Relaxed structures from a DFT study of Sn on Co's site at the prismatic ⟨a⟩ edge dislocation in Co (P63/mmc)

They can include metastable forms and reference structures, such as a clean host or a free molecule. Learned potentials proposed many of the starting structures, and made any amorphous part.

The defect in the dipole's cell (Co647Sn, net moment 1069.9 μB), relaxed in RPBE with the first 416 atoms held:
648
Lattice="34.2018 0 0 1.196 26.1624 0 0 0 8.156" pbc="T T T"
Co 30.947 1.248 0.001
Co 15.282 1.448 0.001
Co 33.582 1.363 0.001
Co 2.027 1.491 0.001
Co 4.681 1.609 0.001
Co 12.645 1.569 0.001
Co 7.336 1.68 0.001
Co 10.004 1.654 0.001
Co 29.584 3.343 0.001
Co 19.279 3.416 0.001
Co 32.184 3.433 0.001
Co 0.604 3.548 0.001
Co 16.681 3.523 0.001
Co 14.055 3.643 0.001
Co 3.256 3.677 0.001
Co 5.948 3.788 0.001
Co 8.689 3.794 0.001
Co 11.393 3.764 0.001
Co 20.625 5.539 0.001
Co 23.17 5.476 0.001
Co 25.712 5.454 0
Co 28.258 5.478 0
Co 30.814 5.542 0
Co 18.069 5.632 0.001
Co 33.387 5.639 0
Co 15.489 5.74 0.001
Co 1.791 5.756 0
Co 4.462 5.893 0
Co 12.86 5.859 0.001
Co 7.307 5.96 0.001
Co 10.089 5.976 0.001
Co 24.451 7.643 0
Co 26.961 7.641 0
Co 21.945 7.691 0.001
Co 29.471 7.686 0
Co 19.448 7.778 0.001
Co 31.973 7.774 0
Co 16.964 7.889 0.001
Co 34.456 7.896 0.001
Co 14.511 8.026 0.001
Co 2.693 8.055 0.001
Co 12.108 8.194 0.001
Co 5.075 8.252 0.001
Co 7.418 8.374 0.002
Co 9.756 8.363 0.001
Co 25.699 9.824 0
Co 28.177 9.848 0
Co 20.755 9.941 0.001
Co 23.222 9.857 0
Co 30.647 9.928 0
Co 33.101 10.05 0.001
Co 18.301 10.056 0.001
Co 1.332 10.203 0.001
Co 15.864 10.191 0.001
Co 13.442 10.341 0.001
Co 3.75 10.373 0.001
Co 6.172 10.517 0.001
Co 11.025 10.488 0.001
Co 8.597 10.565 0.001
Co 31.811 12.207 0.001
Co 17.148 12.363 0.001
Co 34.24 12.359 0.001
Co 2.466 12.515 0.001
Co 14.72 12.501 0.001
Co 4.905 12.645 0.001
Co 12.286 12.629 0.001
Co 7.365 12.718 0.001
Co 9.833 12.71 0.001
Co 32.974 14.515 0.001
Co 1.202 14.665 0.001
Co 3.648 14.791 0.001
Co 13.531 14.785 0.001
Co 6.114 14.875 0.001
Co 8.594 14.902 0.001
Co 11.071 14.87 0.001
Co 34.119 16.813 0.001
Co 2.369 16.935 0.001
Co 14.794 16.94 0.001
Co 4.845 17.024 0.001
Co 12.322 17.026 0.001
Co 7.337 17.072 0.001
Co 9.833 17.072 0.001
Co 1.031 19.062 0.001
Co 3.535 19.158 0.001
Co 6.054 19.223 0.001
Co 8.577 19.248 0.001
Co 11.097 19.229 0.001
Co 13.61 19.169 0.001
Co 2.163 21.256 0.001
Co 4.732 21.344 0.001
Co 7.291 21.399 0.001
Co 9.845 21.406 0.001
Co 12.396 21.365 0.001
Co 34.966 23.315 0.001
Co 3.377 23.429 0.001
Co 5.975 23.517 0.001
Co 11.141 23.542 0.001
Co 13.726 23.47 0.001
Co 8.561 23.56 0.001
Co 33.546 25.354 0.001
Co 1.986 25.481 0.001
Co 15.089 25.548 0.001
Co 4.62 25.599 0.001
Co 12.473 25.646 0.001
Co 7.243 25.683 0.001
Co 9.857 25.705 0.001
Co 32.291 0.679 2.04
Co 0.731 0.806 2.04
Co 3.376 0.924 2.04
Co 13.939 0.867 2.04
Co 6.025 1.021 2.04
Co 8.662 1.047 2.04
Co 11.309 0.97 2.04
Co 30.901 2.732 2.04
Co 17.96 2.802 2.04
Co 33.513 2.845 2.04
Co 15.352 2.922 2.04
Co 1.942 2.969 2.04
Co 12.724 3.042 2.04
Co 4.597 3.087 2.04
Co 10.064 3.137 2.04
Co 7.308 3.195 2.04
Co 21.884 4.802 2.04
Co 24.435 4.759 2.039
Co 26.988 4.764 2.04
Co 29.547 4.817 2.04
Co 19.329 4.884 2.04
Co 32.116 4.905 2.04
Co 0.498 5.011 2.04
Co 16.766 4.986 2.04
Co 3.113 5.12 2.04
Co 14.178 5.092 2.04
Co 5.794 5.2 2.04
Co 8.76 5.176 2.04
Co 11.54 5.184 2.04
Co 23.183 6.936 2.039
Co 25.704 6.915 2.039
Co 28.227 6.94 2.039
Co 20.671 6.998 2.04
Co 30.746 7.003 2.039
Co 18.172 7.089 2.04
Co 33.251 7.098 2.04
Co 1.523 7.213 2.04
Co 15.695 7.195 2.04
Co 3.937 7.349 2.04
Co 13.263 7.314 2.04
Co 10.896 7.438 2.04
Co 6.281 7.463 2.041
Co 8.582 7.479 2.041
Co 21.96 9.141 2.04
Co 24.448 9.093 2.039
Co 26.944 9.091 2.039
Co 29.437 9.137 2.039
Co 19.489 9.227 2.04
Co 31.914 9.225 2.04
Co 17.037 9.339 2.04
Co 34.367 9.346 2.04
Co 2.593 9.495 2.04
Co 14.605 9.47 2.04
Co 12.192 9.616 2.04
Co 5.001 9.655 2.04
Co 9.791 9.741 2.04
Co 7.399 9.761 2.041
Co 30.635 11.369 2.039
Co 18.31 11.501 2.04
Co 33.081 11.494 2.04
Co 1.31 11.644 2.04
Co 15.879 11.634 2.04
Co 3.734 11.798 2.04
Co 13.454 11.774 2.04
Co 6.161 11.919 2.04
Co 11.028 11.897 2.04
Co 8.596 11.958 2.04
Co 34.246 13.8 2.04
Co 14.705 13.942 2.04
Co 2.472 13.952 2.04
Co 4.911 14.076 2.04
Co 7.362 14.142 2.04
Co 9.819 14.136 2.04
Co 12.267 14.062 2.04
Co 1.183 16.109 2.04
Co 3.635 16.233 2.04
Co 13.528 16.227 2.04
Co 6.105 16.314 2.04
Co 8.584 16.34 2.04
Co 11.061 16.309 2.04
Co 2.308 18.386 2.04
Co 4.811 18.475 2.04
Co 7.321 18.523 2.04
Co 9.83 18.522 2.04
Co 12.336 18.475 2.04
Co 35.093 20.521 2.04
Co 3.465 20.619 2.04
Co 13.654 20.628 2.04
Co 6.022 20.685 2.04
Co 8.568 20.71 2.04
Co 11.11 20.689 2.04
Co 2.094 22.727 2.04
Co 4.695 22.818 2.04
Co 12.416 22.836 2.04
Co 7.276 22.873 2.04
Co 9.846 22.879 2.04
Co 34.897 24.797 2.04
Co 3.33 24.912 2.04
Co 5.953 25.005 2.04
Co 8.555 25.049 2.04
Co 11.148 25.03 2.04
Co 13.756 24.95 2.04
Co 30.947 1.248 4.079
Co 15.282 1.448 4.079
Co 33.582 1.363 4.079
Co 2.027 1.491 4.079
Co 4.681 1.609 4.079
Co 12.645 1.569 4.079
Co 7.336 1.68 4.079
Co 10.004 1.654 4.079
Co 29.584 3.343 4.079
Co 19.279 3.416 4.079
Co 32.184 3.433 4.079
Co 0.604 3.548 4.078
Co 16.681 3.523 4.079
Co 14.055 3.643 4.079
Co 3.256 3.677 4.079
Co 5.948 3.788 4.079
Co 8.689 3.794 4.079
Co 11.393 3.764 4.079
Co 20.625 5.539 4.079
Co 23.17 5.476 4.079
Co 25.712 5.454 4.078
Co 28.258 5.478 4.078
Co 30.814 5.542 4.078
Co 18.069 5.632 4.079
Co 33.387 5.639 4.078
Co 15.489 5.74 4.079
Co 1.791 5.756 4.078
Co 4.462 5.893 4.078
Co 12.86 5.859 4.079
Co 7.307 5.96 4.079
Co 10.089 5.976 4.079
Co 24.451 7.643 4.078
Co 26.961 7.641 4.078
Co 21.945 7.691 4.079
Co 29.471 7.686 4.078
Co 19.448 7.778 4.079
Co 31.973 7.774 4.078
Co 16.964 7.889 4.079
Co 34.456 7.897 4.079
Co 14.511 8.026 4.079
Co 2.693 8.055 4.079
Co 12.108 8.194 4.079
Co 5.075 8.252 4.079
Co 7.418 8.374 4.08
Co 9.756 8.363 4.079
Co 25.699 9.824 4.078
Co 28.177 9.848 4.078
Co 20.755 9.941 4.079
Co 23.222 9.857 4.078
Co 30.647 9.928 4.078
Co 33.101 10.05 4.079
Co 18.301 10.056 4.079
Co 1.332 10.203 4.079
Co 15.864 10.191 4.079
Co 13.442 10.341 4.079
Co 3.75 10.373 4.079
Co 6.172 10.517 4.079
Co 11.025 10.488 4.079
Co 8.597 10.565 4.079
Co 31.811 12.207 4.079
Co 17.148 12.363 4.079
Co 34.24 12.359 4.079
Co 2.466 12.515 4.079
Co 14.72 12.501 4.079
Co 4.905 12.645 4.079
Co 12.286 12.629 4.079
Co 7.365 12.718 4.079
Co 9.833 12.71 4.079
Co 32.974 14.515 4.079
Co 1.202 14.665 4.079
Co 3.648 14.791 4.079
Co 13.531 14.785 4.079
Co 6.114 14.875 4.079
Co 8.594 14.902 4.079
Co 11.071 14.87 4.079
Co 34.119 16.813 4.079
Co 2.369 16.935 4.079
Co 14.794 16.94 4.079
Co 4.845 17.024 4.079
Co 12.322 17.026 4.079
Co 7.337 17.072 4.079
Co 9.833 17.072 4.079
Co 1.031 19.062 4.079
Co 3.535 19.158 4.079
Co 6.054 19.223 4.079
Co 8.577 19.248 4.079
Co 11.097 19.229 4.079
Co 13.61 19.169 4.079
Co 2.163 21.256 4.079
Co 4.732 21.344 4.079
Co 7.291 21.399 4.079
Co 9.845 21.406 4.079
Co 12.396 21.365 4.079
Co 34.966 23.315 4.079
Co 3.377 23.429 4.079
Co 5.975 23.517 4.079
Co 11.141 23.542 4.079
Co 13.726 23.47 4.079
Co 8.561 23.56 4.079
Co 33.546 25.354 4.079
Co 1.986 25.481 4.079
Co 15.089 25.548 4.079
Co 4.62 25.599 4.079
Co 12.473 25.646 4.079
Co 7.243 25.683 4.079
Co 9.857 25.705 4.079
Co 32.291 0.679 6.118
Co 0.731 0.806 6.118
Co 3.376 0.924 6.118
Co 13.939 0.867 6.118
Co 6.025 1.021 6.118
Co 8.662 1.047 6.118
Co 11.309 0.97 6.118
Co 30.901 2.732 6.118
Co 17.96 2.802 6.118
Co 33.513 2.845 6.118
Co 15.352 2.922 6.118
Co 1.942 2.969 6.118
Co 12.724 3.042 6.118
Co 4.597 3.087 6.118
Co 10.064 3.137 6.118
Co 7.308 3.195 6.118
Co 21.884 4.802 6.118
Co 24.435 4.759 6.117
Co 26.988 4.764 6.118
Co 29.547 4.817 6.118
Co 19.329 4.884 6.118
Co 32.116 4.905 6.118
Co 0.498 5.011 6.118
Co 16.766 4.986 6.118
Co 3.113 5.12 6.118
Co 14.178 5.092 6.118
Co 5.794 5.2 6.118
Co 8.76 5.176 6.118
Co 11.54 5.184 6.118
Co 23.183 6.936 6.117
Co 25.704 6.915 6.117
Co 28.227 6.94 6.117
Co 20.671 6.998 6.118
Co 30.746 7.003 6.117
Co 18.172 7.089 6.118
Co 33.251 7.098 6.118
Co 1.523 7.213 6.118
Co 15.695 7.195 6.118
Co 3.937 7.349 6.118
Co 13.263 7.314 6.118
Co 10.896 7.438 6.118
Co 6.281 7.463 6.119
Co 8.582 7.479 6.119
Co 21.96 9.141 6.118
Co 24.448 9.093 6.117
Co 26.944 9.091 6.117
Co 29.437 9.137 6.117
Co 19.489 9.227 6.118
Co 31.914 9.225 6.118
Co 17.037 9.339 6.118
Co 34.367 9.346 6.118
Co 2.593 9.495 6.118
Co 14.605 9.47 6.118
Co 12.192 9.616 6.118
Co 5.001 9.655 6.118
Co 9.791 9.741 6.118
Co 7.399 9.761 6.119
Co 30.635 11.369 6.117
Co 18.31 11.501 6.118
Co 33.081 11.494 6.118
Co 1.31 11.644 6.118
Co 15.879 11.634 6.118
Co 3.734 11.798 6.118
Co 13.454 11.774 6.118
Co 6.161 11.919 6.118
Co 11.028 11.897 6.118
Co 8.596 11.958 6.118
Co 34.246 13.8 6.118
Co 14.705 13.942 6.118
Co 2.472 13.952 6.118
Co 4.911 14.076 6.118
Co 7.362 14.142 6.118
Co 9.819 14.136 6.118
Co 12.267 14.062 6.118
Co 1.183 16.109 6.118
Co 3.635 16.233 6.118
Co 13.528 16.227 6.118
Co 6.105 16.314 6.118
Co 8.584 16.34 6.118
Co 11.061 16.309 6.118
Co 2.308 18.386 6.118
Co 4.811 18.475 6.118
Co 7.321 18.523 6.118
Co 9.83 18.522 6.118
Co 12.336 18.475 6.118
Co 35.093 20.521 6.118
Co 3.465 20.619 6.118
Co 13.654 20.628 6.118
Co 6.022 20.685 6.118
Co 8.568 20.71 6.118
Co 11.11 20.689 6.118
Co 2.094 22.727 6.118
Co 4.695 22.818 6.118
Co 12.416 22.836 6.118
Co 7.276 22.873 6.118
Co 9.846 22.879 6.118
Co 34.897 24.797 6.118
Co 3.33 24.912 6.118
Co 5.953 25.005 6.118
Co 8.555 25.049 6.118
Co 11.148 25.03 6.118
Co 13.756 24.95 6.118
Co 23.135 1.116 0.001
Co 25.721 1.111 0
Co 20.543 1.193 0
Co 28.342 1.182 0.002
Co 17.914 1.323 0.002
Co 21.863 3.323 0.001
Co 24.428 3.282 0.001
Co 26.997 3.293 0.001
Co 24.465 12.021 0
Co 26.923 12.021 0
Co 22.014 12.093 0.001
Co 29.372 12.091 0
Co 19.577 12.217 0.001
Co 23.248 14.246 0.002
Co 25.684 14.198 0.001
Co 28.119 14.253 -0.001
Co 20.822 14.378 0
Co 30.547 14.371 0
Co 18.399 14.526 0.001
Co 15.971 14.665 0.001
Co 24.471 16.393 0.004
Co 22.071 16.524 0
Co 29.27 16.524 0.001
Co 19.661 16.685 0.002
Co 31.684 16.668 0.001
Co 17.236 16.825 0.001
Co 23.321 18.702 0.048
Co 25.641 18.66 0.046
Co 32.755 18.941 0.001
Co 18.556 18.972 0.001
Co 16.094 19.082 0.001
Co 26.026 20.958 0.049
Co 28.624 20.971 0.006
Co 31.222 21.044 0.001
Co 20.058 21.071 0.004
Co 33.797 21.148 0.001
Co 17.494 21.188 0
Co 14.943 21.289 0.001
Co 24.311 22.872 0.001
Co 21.536 23.122 0.006
Co 27.123 23.058 0.006
Co 29.751 23.111 0.003
Co 32.36 23.204 0.001
Co 18.912 23.253 0.003
Co 16.313 23.373 0.001
Co 23.017 25.128 0
Co 25.634 25.085 0
Co 28.312 25.192 0.001
Co 20.346 25.296 0.001
Co 30.931 25.262 0.002
Co 17.711 25.43 0.001
Co 22.622 20.95 0.053
Co 24.425 0.441 2.04
Co 21.822 0.485 2.04
Co 27.05 0.5 2.04
Co 19.197 0.614 2.04
Co 29.666 0.577 2.04
Co 16.569 0.746 2.04
Co 23.136 2.611 2.04
Co 25.712 2.602 2.04
Co 20.557 2.684 2.04
Co 28.304 2.657 2.04
Co 23.212 11.291 2.039
Co 25.691 11.261 2.039
Co 28.17 11.289 2.039
Co 20.75 11.376 2.04
Co 24.445 13.445 2.039
Co 26.916 13.447 2.039
Co 21.987 13.524 2.039
Co 29.373 13.523 2.039
Co 19.552 13.655 2.04
Co 31.812 13.651 2.04
Co 17.128 13.801 2.04
Co 25.662 15.593 2.039
Co 23.233 15.657 2.039
Co 28.096 15.658 2.039
Co 20.813 15.806 2.04
Co 30.517 15.801 2.04
Co 18.398 15.968 2.04
Co 32.944 15.958 2.04
Co 15.971 16.108 2.04
Co 24.468 17.795 2.039
Co 26.821 17.774 2.039
Co 22.111 17.931 2.039
Co 29.171 17.942 2.04
Co 19.727 18.13 2.04
Co 31.57 18.108 2.04
Co 17.293 18.274 2.04
Co 34.024 18.259 2.04
Co 14.823 18.388 2.04
Co 27.208 20.14 2.04
Co 21.364 20.274 2.039
Co 24.312 20.265 2.039
Co 29.906 20.27 2.04
Co 18.762 20.423 2.04
Co 32.522 20.394 2.04
Co 16.197 20.536 2.04
Co 22.887 22.394 2.04
Co 25.718 22.367 2.04
Co 28.415 22.386 2.04
Co 20.209 22.522 2.04
Co 31.062 22.487 2.04
Co 17.589 22.647 2.04
Co 33.686 22.612 2.04
Co 14.997 22.755 2.04
Co 24.313 24.453 2.04
Co 26.994 24.509 2.04
Co 21.642 24.588 2.04
Co 29.632 24.571 2.04
Co 18.996 24.722 2.04
Co 32.262 24.675 2.04
Co 16.371 24.847 2.04
Co 23.321 18.701 4.031
Co 25.641 18.66 4.032
Co 22.622 20.949 4.026
Co 26.025 20.959 4.03
Co 23.135 1.116 4.079
Co 25.721 1.111 4.079
Co 20.543 1.193 4.079
Co 28.342 1.182 4.078
Co 17.914 1.323 4.078
Co 21.863 3.323 4.079
Co 24.428 3.282 4.078
Co 26.997 3.292 4.078
Co 24.466 12.021 4.078
Co 26.923 12.021 4.078
Co 22.014 12.093 4.078
Co 29.373 12.09 4.078
Co 19.577 12.217 4.079
Co 23.248 14.246 4.076
Co 25.684 14.198 4.077
Co 28.119 14.253 4.079
Co 20.822 14.377 4.079
Co 30.547 14.371 4.079
Co 18.399 14.526 4.079
Co 15.97 14.665 4.079
Co 24.471 16.393 4.074
Co 26.866 16.41 4.082
Co 22.071 16.524 4.079
Co 29.27 16.524 4.078
Co 19.661 16.685 4.077
Co 31.684 16.668 4.079
Co 17.236 16.825 4.079
Co 27.96 18.701 4.081
Co 20.967 18.826 4.086
Co 30.326 18.82 4.081
Co 32.755 18.941 4.079
Co 18.556 18.972 4.079
Co 16.094 19.082 4.079
Co 28.623 20.971 4.074
Co 31.222 21.044 4.079
Co 20.058 21.072 4.076
Co 33.797 21.148 4.079
Co 17.494 21.188 4.079
Co 14.943 21.289 4.079
Co 24.311 22.872 4.078
Co 21.536 23.122 4.073
Co 27.123 23.058 4.073
Co 29.751 23.111 4.077
Co 32.361 23.204 4.079
Co 18.912 23.253 4.077
Co 16.313 23.373 4.079
Co 23.017 25.128 4.079
Co 25.634 25.085 4.079
Co 28.312 25.192 4.079
Co 20.346 25.296 4.079
Co 30.931 25.262 4.078
Co 17.711 25.43 4.079
Co 24.427 0.447 6.118
Co 21.821 0.49 6.118
Co 27.058 0.51 6.118
Co 19.192 0.621 6.118
Co 29.668 0.579 6.118
Co 16.567 0.748 6.118
Co 23.136 2.613 6.118
Co 25.712 2.604 6.118
Co 20.557 2.686 6.118
Co 28.305 2.66 6.118
Co 23.212 11.29 6.117
Co 25.692 11.26 6.117
Co 28.171 11.289 6.117
Co 20.749 11.374 6.118
Co 24.446 13.441 6.117
Co 26.917 13.445 6.117
Co 21.986 13.519 6.117
Co 29.373 13.524 6.117
Co 19.552 13.655 6.118
Co 31.812 13.651 6.118
Co 17.128 13.801 6.118
Co 23.232 15.637 6.117
Co 25.662 15.582 6.117
Co 28.092 15.664 6.117
Co 20.815 15.809 6.118
Co 30.515 15.803 6.118
Co 18.398 15.967 6.118
Co 32.943 15.958 6.118
Co 15.971 16.108 6.118
Co 24.46 17.729 6.117
Co 26.803 17.791 6.117
Co 22.108 17.926 6.117
Co 29.166 17.942 6.118
Co 19.719 18.126 6.117
Co 31.568 18.11 6.118
Co 17.291 18.274 6.118
Co 34.024 18.258 6.118
Co 14.822 18.388 6.118
Co 27.299 20.158 6.118
Co 21.319 20.286 6.117
Sn 24.313 20.274 6.117
Co 29.908 20.275 6.118
Co 18.763 20.423 6.118
Co 32.526 20.394 6.118
Co 16.195 20.536 6.118
Co 25.799 22.433 6.118
Co 28.436 22.401 6.118
Co 20.192 22.532 6.118
Co 22.821 22.46 6.118
Co 31.067 22.489 6.118
Co 17.587 22.648 6.118
Co 33.687 22.612 6.118
Co 14.995 22.755 6.118
Co 24.315 24.463 6.118
Co 27.01 24.526 6.118
Co 21.63 24.6 6.118
Co 29.64 24.578 6.118
Co 18.991 24.726 6.118
Co 32.265 24.677 6.118
Co 16.369 24.847 6.118
Co 20.967 18.826 8.149
Co 26.866 16.41 8.152
Co 27.96 18.701 8.154
Co 30.326 18.82 8.155
